Relaxed structures: Fm-3m ZrN(100) on R-3c GaF3(11-20)

7 cells of ZrN(100) on 2 of GaF3(11-20), with [013] along [2-201]; the film is strained by +2.8% and −2.6% in the plane and +0.2% along its normal. The learned potential PET-MAD placed the film on the substrate, for up to three pairs of terminations. DFT then relaxed up to 6 Å on each side of the interface, with the rest of the substrate held and the rest of the film rigid, and the same atoms of each slab alone.

The interface (96 F, 32 Ga, 42 N and 42 Zr atoms), relaxed in r2SCAN+rVV10:
212
Lattice="0.7247 7.0631 0 -10.4101 0 0 0 0 48" pbc="T T F"
F -6.4 6.327 7.433
F -1.195 6.327 7.433
F -8.399 4.216 7.559
F -3.194 4.216 7.559
F -7.596 1.771 8.263
F -2.391 1.771 8.263
Ga -7.5 3.572 8.886
Ga -2.295 3.572 8.886
Ga -7.048 7.037 8.865
Ga -1.843 7.037 8.865
F -9.434 0.397 9.605
F -4.229 0.397 9.605
F -5.825 3.151 9.61
F -0.62 3.151 9.61
F -7.249 5.301 9.683
F -2.044 5.301 9.683
F -6.746 0.489 10.335
F -1.541 0.489 10.335
F -8.496 3.024 10.368
F -3.291 3.024 10.368
F -9.854 5.294 10.595
F -4.649 5.294 10.595
Ga -4.872 3.539 11.223
Ga 0.333 3.539 11.223
Ga -9.656 7.052 11.225
Ga -4.451 7.052 11.225
F -5.041 1.766 11.838
F 0.164 1.766 11.838
F -6.456 3.992 12.116
F -1.251 3.992 12.116
F -8.059 6.608 12.103
F -2.854 6.608 12.103
F -9.052 3.99 12.76
F -3.847 3.99 12.76
F -5.479 6.592 12.757
F -0.274 6.592 12.757
F -7.626 1.767 13.012
F -2.421 1.767 13.012
Ga -7.808 0 13.657
Ga -2.603 0 13.657
Ga -7.445 3.532 13.657
Ga -2.24 3.532 13.657
F -7.264 5.297 14.314
F -2.059 5.297 14.314
F -9.414 0.481 14.535
F -4.209 0.481 14.535
F -5.839 3.051 14.535
F -0.634 3.051 14.535
F -6.811 0.481 15.193
F -1.606 0.481 15.193
F -8.441 3.051 15.193
F -3.236 3.051 15.193
F -4.662 5.297 15.414
F 0.544 5.297 15.414
Ga -5.205 0 16.072
Ga 0 0 16.072
Ga -4.843 3.532 16.072
Ga 0.362 3.532 16.072
F -5.024 1.766 16.729
F 0.181 1.766 16.729
F -6.449 4.012 16.95
F -1.244 4.012 16.95
F -8.079 6.582 16.95
F -2.874 6.582 16.95
F -9.052 4.012 17.608
F -3.846 4.012 17.608
F -5.477 6.582 17.608
F -0.272 6.582 17.608
F -7.626 1.766 17.829
F -2.421 1.766 17.829
Ga -7.808 0 18.486
Ga -2.603 0 18.486
Ga -7.445 3.532 18.486
Ga -2.24 3.532 18.486
F -7.264 5.297 19.143
F -2.059 5.297 19.143
F -9.414 0.481 19.365
F -4.209 0.481 19.365
F -5.839 3.051 19.365
F -0.634 3.051 19.365
F -6.811 0.481 20.022
F -1.606 0.481 20.022
F -8.441 3.051 20.022
F -3.236 3.051 20.022
F -4.662 5.297 20.243
F 0.544 5.297 20.243
Ga -5.205 0 20.901
Ga 0 0 20.901
Ga -4.843 3.532 20.901
Ga 0.362 3.532 20.901
F -5.039 1.773 21.548
F 0.174 1.773 21.551
F -6.442 4.004 21.778
F -1.245 4.024 21.768
F -8.116 6.575 21.813
F -2.909 6.64 21.872
F -9.069 4.023 22.429
F -5.53 6.55 22.38
F -0.295 6.619 22.43
F -3.861 3.994 22.468
F -7.652 1.748 22.588
F -2.449 1.803 22.713
Ga -7.465 3.495 23.251
Ga -2.215 3.564 23.299
Ga -7.102 7.044 23.327
Ga -2.574 0.038 23.393
F -7.259 5.232 23.977
F -2.046 5.309 23.967
F -0.628 3.016 24.178
F -5.888 3.033 24.257
F -9.313 0.388 24.384
F -4.11 0.556 24.387
F -6.655 0.569 24.654
F -8.484 2.887 24.726
F -1.579 0.497 24.902
F -4.624 5.371 24.943
F -3.124 3.182 24.963
F 0.379 5.274 25.085
Ga -9.968 3.552 25.624
Ga -4.789 3.611 25.595
Ga -5.245 0.027 25.807
Ga 0.697 7.02 26.008
F -4.769 1.925 26.556
F -0.842 2.968 26.779
F -3.14 6.351 26.818
F -8.725 3.879 26.945
F -5.661 4.421 26.948
F -6.691 0.172 26.979
N -2.176 0.828 29.03
Zr -1.24 2.854 29.028
N -3.346 3.846 28.995
Zr -2.48 5.904 29.017
Zr -7.338 0.766 29.055
N -9.512 1.816 29.067
Zr -4.345 1.846 29.111
N -6.457 2.8 29.098
Zr -8.517 3.809 29.087
Zr -5.499 4.832 29.122
N -0.297 4.866 29.053
N -7.631 5.845 29.087
Zr 0.692 6.868 29.056
N -4.52 6.862 29.161
N -2.415 5.867 31.245
N -7.386 0.802 31.27
Zr -2.159 0.807 31.323
Zr -9.537 1.823 31.34
N -4.311 1.827 31.29
N -1.236 2.831 31.255
N -8.562 3.836 31.298
Zr -3.325 3.837 31.341
N -5.492 4.845 31.312
Zr -0.298 4.858 31.326
N 0.668 6.864 31.278
Zr -6.455 2.822 31.373
Zr -7.649 5.865 31.357
Zr -4.517 6.857 31.38
Zr -7.39 0.811 33.613
N -2.185 0.811 33.613
N -9.518 1.82 33.613
Zr -4.312 1.82 33.613
N -6.44 2.829 33.613
Zr -1.235 2.829 33.613
Zr -8.567 3.838 33.613
N -3.362 3.838 33.613
Zr -5.489 4.848 33.613
N -0.284 4.848 33.613
N -7.616 5.856 33.613
Zr -2.411 5.856 33.613
N -4.538 6.865 33.613
Zr 0.667 6.865 33.613
N -7.39 0.811 35.909
Zr -2.185 0.811 35.909
Zr -9.518 1.82 35.909
N -4.312 1.82 35.909
Zr -6.44 2.829 35.909
N -1.235 2.829 35.909
N -8.567 3.838 35.909
Zr -3.362 3.838 35.909
N -5.489 4.848 35.909
Zr -0.284 4.848 35.909
Zr -7.616 5.856 35.909
N -2.411 5.856 35.909
Zr -4.538 6.865 35.909
N 0.667 6.865 35.909
Zr -7.391 0.81 38.185
N -2.185 0.811 38.217
N -9.517 1.82 38.217
Zr -4.313 1.819 38.185
N -6.439 2.829 38.217
Zr -1.235 2.828 38.185
Zr -8.568 3.837 38.185
N -3.362 3.838 38.217
Zr -5.49 4.846 38.185
N -0.284 4.847 38.217
N -7.616 5.856 38.217
Zr -2.412 5.855 38.185
N -4.538 6.865 38.217
Zr 0.666 6.864 38.185
Zr -2.184 0.813 40.37
Zr -9.517 1.822 40.37
Zr -6.439 2.831 40.37
Zr -3.361 3.84 40.37
Zr -0.283 4.849 40.37
Zr -7.615 5.858 40.37
Zr -4.538 6.867 40.37
N -7.388 0.813 40.575
N -4.31 1.822 40.575
N -1.232 2.831 40.575
N -8.564 3.84 40.575
N -5.487 4.849 40.575
N -2.409 5.858 40.575
N 0.669 6.867 40.575

The strained slab of Fm-3m ZrN(100) alone (42 N and 42 Zr atoms), relaxed in r2SCAN+rVV10:
84
Lattice="0.7247 7.0631 0 -10.4101 0 0 0 0 25.6" pbc="T T F"
N -2.182 0.82 7.044
N -9.514 1.829 7.044
N -6.436 2.838 7.044
N -3.358 3.847 7.044
N -0.28 4.856 7.044
N -7.613 5.865 7.044
N -4.535 6.874 7.044
Zr -7.387 0.82 7.202
Zr -4.309 1.829 7.202
Zr -1.231 2.838 7.202
Zr -8.563 3.847 7.202
Zr -5.486 4.856 7.202
Zr -2.409 5.866 7.202
Zr 0.67 6.874 7.202
N -7.387 0.82 9.352
Zr -2.182 0.82 9.399
Zr -9.514 1.829 9.399
N -4.309 1.829 9.352
Zr -6.436 2.838 9.399
N -1.231 2.838 9.352
N -8.563 3.847 9.352
Zr -3.358 3.847 9.399
N -5.486 4.856 9.352
Zr -0.281 4.856 9.399
Zr -7.613 5.865 9.399
N -2.408 5.865 9.352
Zr -4.535 6.874 9.399
N 0.67 6.874 9.352
Zr -7.387 0.82 11.653
N -2.182 0.82 11.653
N -9.514 1.829 11.653
Zr -4.309 1.829 11.653
N -6.436 2.838 11.653
Zr -1.231 2.838 11.653
Zr -8.564 3.847 11.653
N -3.359 3.847 11.653
Zr -5.486 4.856 11.653
N -0.281 4.856 11.653
N -7.613 5.865 11.653
Zr -2.408 5.865 11.653
N -4.535 6.874 11.653
Zr 0.67 6.874 11.653
N -7.387 0.82 13.949
Zr -2.182 0.82 13.949
Zr -9.514 1.829 13.949
N -4.309 1.829 13.949
Zr -6.436 2.838 13.949
N -1.231 2.838 13.949
N -8.564 3.847 13.949
Zr -3.359 3.847 13.949
N -5.486 4.856 13.949
Zr -0.281 4.856 13.949
Zr -7.613 5.865 13.949
N -2.408 5.865 13.949
Zr -4.535 6.874 13.949
N 0.67 6.874 13.949
Zr -7.388 0.819 16.225
Zr -4.31 1.828 16.225
Zr -1.232 2.837 16.225
Zr -8.564 3.846 16.225
Zr -5.486 4.855 16.225
Zr -2.408 5.864 16.225
Zr 0.669 6.873 16.225
N -2.182 0.82 16.256
N -9.514 1.829 16.256
N -6.436 2.838 16.256
N -3.358 3.847 16.256
N -0.281 4.856 16.256
N -7.613 5.865 16.256
N -4.535 6.874 16.256
Zr -2.181 0.821 18.41
Zr -9.513 1.83 18.41
Zr -6.436 2.839 18.41
Zr -3.358 3.848 18.41
Zr -0.28 4.857 18.41
Zr -7.612 5.866 18.41
Zr -4.534 6.875 18.41
N -7.385 0.822 18.614
N -4.307 1.831 18.614
N -1.229 2.84 18.614
N -8.561 3.849 18.614
N -5.483 4.858 18.614
N -2.405 5.867 18.614
N 0.672 6.876 18.614
